Relaxed surfaces of V8B18Li5Mg2NaF2 (P3m1)

Miller indices refer to the conventional cell with roughly a = 3.0 Å, c = 46.0 Å. A slab's termination, or an adsorbate's site, needn't be the most stable one. Unless it was free, the lattice is the bulk crystal's, which may come from another functional.

A (01-14) slab (90 B, 10 F, 25 Li, 10 Mg, 5 Na and 40 V atoms), relaxed in r2SCAN with the first 100 atoms held:
180
Lattice="2.984 0 0 0 47.1853 0 0 0 30.3864" pbc="T T F"
Mg 0 17.542 11.677
B 1.492 13.102 11.791
F 0 24.843 11.804
B 0 0.766 11.913
V 0 8.49 11.944
B 1.492 35.614 12.034
B 1.492 3.894 12.093
F 1.492 27.233 12.15
V 1.492 43.356 12.061
B 0 38.749 12.213
B 1.492 10.155 12.453
V 0 5.55 12.604
B 0 13.293 12.631
B 0 45.012 12.572
Na 0 20.854 12.699
V 1.492 40.415 12.722
B 1.492 0.955 12.753
Li 1.492 23.935 12.891
B 0 35.8 12.875
B 1.492 7.213 13.113
Li 1.492 15.003 13.13
Li 0 26.339 13.234
B 0 42.069 13.233
V 0 2.611 13.264
B 0 10.345 13.293
V 1.492 37.494 13.377
B 1.492 45.201 13.413
Li 1.492 28.741 13.577
B 1.492 4.271 13.774
V 1.492 11.978 13.809
Mg 0 31.537 13.832
B 0 39.127 13.894
V 0 46.861 13.923
B 0 7.402 13.954
Li 1.492 34.46 14.059
B 1.492 42.258 14.074
Mg 1.492 18.108 14.199
B 0 13.669 14.313
F 1.492 25.409 14.325
B 1.492 1.332 14.434
V 1.492 9.056 14.465
B 0 4.46 14.615
B 0 36.18 14.555
V 0 43.922 14.583
F 0 27.799 14.671
B 1.492 39.316 14.734
B 0 10.722 14.974
V 1.492 6.116 15.126
B 1.492 45.578 15.094
B 1.492 13.86 15.153
Na 1.492 21.42 15.221
V 0 40.981 15.243
B 0 1.521 15.274
Li 0 24.501 15.412
B 1.492 36.366 15.396
B 0 7.78 15.635
Li 0 15.569 15.652
V 1.492 3.177 15.785
B 1.492 10.911 15.815
Li 1.492 26.905 15.755
B 1.492 42.635 15.755
V 0 38.06 15.899
B 0 45.767 15.934
Li 0 29.307 16.099
B 0 4.838 16.295
V 0 12.544 16.331
V 1.492 0.242 16.444
Mg 1.492 32.103 16.354
B 1.492 39.693 16.415
B 1.492 7.968 16.475
Li 0 35.026 16.58
B 0 42.824 16.595
Mg 0 18.674 16.72
B 1.492 14.235 16.834
F 0 25.976 16.847
B 0 1.898 16.955
V 0 9.622 16.987
B 1.492 5.026 17.136
B 1.492 36.746 17.077
V 1.492 44.488 17.104
F 1.492 28.366 17.193
B 0 39.882 17.256
B 1.492 11.288 17.496
V 0 6.682 17.647
B 0 46.144 17.615
B 0 14.426 17.674
Na 0 21.986 17.742
B 1.492 2.087 17.796
V 1.492 41.547 17.765
Li 1.492 25.067 17.933
B 0 36.933 17.918
B 1.492 8.346 18.156
Li 1.492 16.135 18.173
V 0 3.743 18.307
B 0 11.477 18.336
Li 0 27.471 18.277
B 0 43.202 18.276
V 1.492 38.627 18.42
B 1.492 46.333 18.456
Li 1.492 29.873 18.62
B 1.492 9.117 7.628
B 0 9.302 8.131
B 1.492 6.087 8.296
B 0 41.064 8.387
Mg 0 30.368 8.599
B 0 6.122 8.836
Li 1.492 27.598 8.821
V 1.492 10.864 8.932
B 1.492 41.274 8.883
Li 1.492 33.384 9.074
B 0 38.096 9.05
V 0 45.868 9.102
B 0 12.399 9.347
B 1.492 0.208 9.428
V 1.492 7.929 9.446
B 1.492 38.18 9.6
B 0 35.032 9.738
V 0 42.766 9.685
F 0 26.739 9.763
B 0 9.584 9.917
B 1.492 44.469 9.942
B 1.492 12.748 10.045
B 0 0.574 10.081
V 1.492 5.073 10.2
V 0 39.87 10.245
B 1.492 35.249 10.271
B 0 6.631 10.573
Li 0 14.393 10.572
B 1.492 41.524 10.687
B 1.492 9.766 10.772
V 1.492 2.008 10.885
Li 1.492 25.739 10.856
V 0 36.916 10.903
B 0 44.64 10.856
Li 0 28.164 11.099
B 0 3.684 11.173
Mg 1.492 30.941 11.207
B 1.492 38.569 11.347
B 1.492 6.843 11.421
V 0 11.412 11.351
V 1.492 46.286 11.437
B 0 41.694 11.546
Li 0 33.851 11.636
V 1.492 13.196 18.714
B 1.492 5.396 18.814
V 0 0.823 18.937
Mg 0 32.725 18.94
B 0 40.276 18.951
B 0 8.56 19.088
Li 1.492 35.637 19.131
B 1.492 43.404 19.209
V 1.492 10.148 19.276
F 1.492 26.449 19.273
B 0 14.616 19.542
Mg 1.492 19.175 19.456
V 0 45.08 19.478
B 1.492 2.39 19.605
F 0 28.816 19.58
B 0 37.299 19.648
B 0 5.579 19.667
B 1.492 40.484 19.871
V 1.492 7.166 20.066
B 1.492 14.906 20.073
V 0 42.069 20.079
B 0 2.68 20.317
Li 0 25.561 20.286
B 1.492 46.605 20.264
B 1.492 37.649 20.399
Li 1.492 27.958 20.581
V 1.492 4.292 20.69
Na 1.492 22.586 20.73
V 0 39.114 20.75
B 0 46.791 20.766
Li 0 16.462 20.85
B 0 5.959 21.416
F 0 26.901 21.65
B 1.492 6.087 21.915
Mg 0 19.83 22.069
Li 1.492 26.021 22.608
Na 0 22.976 23.783

A (10-16) slab (90 B, 10 F, 25 Li, 10 Mg, 5 Na and 40 V atoms), relaxed in r2SCAN with the first 65 atoms held:
180
Lattice="2.984 0 0 0 48.58 0 0 0 26.9202" pbc="T T F"
B 1.492 46.666 11.347
V 1.492 9.16 11.44
F 0 22.847 11.505
V 1.492 41.836 11.538
B 1.492 4.349 11.638
B 1.492 36.995 11.725
B 0 7.481 11.784
Mg 0 29.165 11.815
B 0 40.128 11.872
V 0 2.641 11.972
Li 1.492 21.506 11.963
V 0 35.318 12.069
B 0 46.391 12.163
B 1.492 0.941 12.308
Li 1.492 12.098 12.43
B 1.492 33.583 12.394
Mg 0 15.022 12.506
V 1.492 44.691 12.499
B 1.492 7.207 12.6
Na 1.492 18.147 12.649
Li 0 26.083 12.595
B 0 10.343 12.748
B 1.492 39.853 12.688
B 0 42.986 12.834
V 0 5.497 12.934
F 1.492 24.71 13.042
V 0 38.155 13.025
B 0 0.666 13.124
B 0 33.306 13.21
B 1.492 3.799 13.271
B 1.492 36.446 13.358
Li 0 23.383 13.504
Li 1.492 31.546 13.526
V 1.492 47.542 13.459
B 1.492 10.071 13.565
B 1.492 42.711 13.651
B 0 45.841 13.796
V 0 8.335 13.889
F 1.492 22.022 13.954
V 0 41.011 13.987
B 0 3.524 14.087
B 1.492 6.656 14.233
B 0 36.171 14.174
Mg 1.492 28.34 14.264
B 1.492 39.304 14.321
V 1.492 1.817 14.421
Li 0 20.681 14.412
V 1.492 34.493 14.519
B 1.492 45.566 14.612
B 0 0.116 14.757
B 0 32.758 14.843
Li 0 11.273 14.879
V 0 43.866 14.948
B 0 6.382 15.049
Mg 1.492 14.197 14.955
Li 1.492 25.258 15.044
Na 0 17.322 15.098
B 0 39.029 15.137
B 1.492 9.519 15.197
B 1.492 42.162 15.283
V 1.492 4.672 15.383
F 0 23.885 15.491
V 1.492 37.33 15.474
B 1.492 48.421 15.574
B 1.492 32.481 15.659
Na 1.492 19.597 6.593
Mg 0 16.525 7.312
Li 1.492 13.579 7.485
B 1.492 2.451 7.594
B 1.492 8.713 7.788
B 1.492 35.177 7.756
V 1.492 46.187 7.804
B 1.492 41.39 7.866
B 0 44.651 7.937
B 0 11.911 8.012
Li 0 27.513 8.004
B 0 2.22 8.071
V 0 7.172 8.183
B 0 34.95 8.196
V 0 39.854 8.269
B 1.492 5.496 8.378
F 1.492 26.285 8.395
B 1.492 11.581 8.468
B 1.492 38.17 8.468
Li 1.492 33.135 8.636
B 1.492 44.202 8.565
V 1.492 0.626 8.714
B 0 47.491 8.788
Li 0 24.964 8.864
V 0 9.886 8.975
B 0 5.108 9.051
B 0 37.78 9.138
V 0 42.589 9.086
F 1.492 23.655 9.241
Mg 1.492 29.963 9.246
B 1.492 8.262 9.398
Li 0 22.383 9.386
V 1.492 3.493 9.536
B 1.492 40.941 9.483
Na 0 19.06 9.653
V 1.492 36.202 9.691
B 1.492 47.212 9.679
B 0 1.765 9.832
Mg 1.492 15.902 9.94
B 0 34.401 9.895
Li 0 12.947 10.025
V 0 45.506 10.072
B 0 7.994 10.189
B 1.492 11.123 10.241
Li 1.492 26.89 10.28
B 0 40.654 10.281
B 1.492 43.795 10.337
V 1.492 6.305 10.535
V 1.492 38.974 10.627
B 1.492 1.49 10.669
F 0 25.56 10.727
B 1.492 34.138 10.745
B 0 4.63 10.799
B 0 37.307 10.902
V 0 48.357 11.03
B 0 10.885 11.081
Li 1.492 24.147 11.125
Li 0 32.372 11.053
B 0 43.532 11.181
B 0 2.97 15.732
B 0 35.639 15.825
Li 1.492 22.633 15.881
V 0 46.727 15.89
Li 0 30.739 16.015
B 0 9.24 16.062
B 0 41.874 16.125
V 1.492 7.506 16.282
F 0 21.184 16.28
B 1.492 45.012 16.251
V 1.492 40.191 16.387
B 1.492 2.697 16.578
B 0 5.837 16.642
Li 1.492 19.907 16.719
B 1.492 35.383 16.667
B 0 38.514 16.731
V 0 0.994 16.845
Mg 0 27.557 16.852
V 0 33.704 16.919
B 0 44.736 17.087
B 1.492 47.869 17.24
B 1.492 31.958 17.311
B 1.492 5.535 17.438
Li 1.492 10.345 17.42
V 1.492 43.006 17.392
Mg 0 13.232 17.456
B 1.492 38.225 17.526
Li 0 24.433 17.62
B 0 8.622 17.723
F 1.492 23.1 17.75
V 0 3.887 17.814
V 0 36.587 17.917
B 0 41.384 17.874
Li 0 21.848 18.138
B 0 47.59 18.129
Na 1.492 16.238 18.186
B 0 31.803 18.156
V 1.492 45.875 18.207
B 1.492 2.295 18.357
B 1.492 8.174 18.407
B 1.492 34.98 18.441
B 1.492 40.988 18.547
F 1.492 20.467 18.593
Li 1.492 29.995 18.558
V 0 6.59 18.678
V 0 39.313 18.747
B 0 44.278 18.846
B 0 1.845 18.984
B 1.492 5.042 19.049
Li 0 19.296 19.036
V 1.492 0.31 19.116
B 0 34.54 19.066
B 1.492 37.775 19.142
V 1.492 32.988 19.175
B 1.492 44.052 19.326
Mg 1.492 26.737 19.356
